Relaxed surfaces of TiPt3 (Pm-3m)

Miller indices refer to the conventional cell with roughly a = 3.9 Å. A slab's termination, or an adsorbate's site, needn't be the most stable one. Unless it was free, the lattice is the bulk crystal's, which may come from another functional.

A (111) slab with O added as an adsorbate (1 O, 12 Pt and 4 Ti atoms), relaxed in RPBE with the first 8 atoms held:
17
Lattice="5.6161 0 0 2.8081 4.8637 0 0 0 21.5783" pbc="T T F"
Pt 4.242 2.449 6.083
Pt 6.99 2.449 6.083
Pt 5.616 4.829 6.083
Ti 0 0 6.256
Ti 5.616 3.242 8.17
Pt 1.408 0.813 8.403
Pt 4.208 0.813 8.403
Pt 2.808 3.238 8.403
Pt 5.616 1.627 10.639
Pt 4.217 4.05 10.64
Pt 7.015 4.05 10.64
Ti 2.808 1.619 10.851
Pt 2.808 0.02 12.914
Pt 1.423 2.418 12.914
Pt 4.193 2.418 12.914
Ti 2.808 4.859 13.351
O 2.808 4.837 14.983

A (111) slab with O added as an adsorbate (1 O, 12 Pt and 4 Ti atoms), relaxed in RPBE with the first 8 atoms held:
17
Lattice="5.6161 0 0 2.8081 4.8637 0 0 0 21.5783" pbc="T T F"
Pt 4.242 2.449 6.083
Pt 6.99 2.449 6.083
Pt 5.616 4.829 6.083
Ti 0 0 6.256
Ti 5.616 3.242 8.17
Pt 1.408 0.813 8.403
Pt 4.208 0.813 8.403
Pt 2.808 3.238 8.403
Pt 4.209 4.017 10.643
Pt 7.023 4.017 10.643
Pt 5.616 1.599 10.697
Ti 2.808 1.543 10.817
Pt 1.397 2.31 12.936
Pt 4.219 2.311 12.936
Pt 5.616 4.816 12.892
Ti 2.808 4.772 13.043
O 2.809 3.529 14.32

A (111) slab (12 Pt and 4 Ti atoms), relaxed in RPBE with the first 8 atoms held:
16
Lattice="5.6161 0 0 2.8081 4.8637 0 0 0 21.5783" pbc="T T F"
Pt 4.242 2.449 6.083
Pt 6.99 2.449 6.083
Pt 5.616 4.829 6.083
Ti 0 0 6.256
Ti 5.616 3.242 8.17
Pt 1.408 0.813 8.403
Pt 4.208 0.813 8.403
Pt 2.808 3.238 8.403
Pt 5.616 1.625 10.676
Pt 4.216 4.051 10.676
Pt 7.016 4.051 10.676
Ti 2.808 1.621 10.896
Ti 0 0 12.823
Pt 2.808 0.036 12.988
Pt 1.436 2.414 12.988
Pt 4.18 2.414 12.988
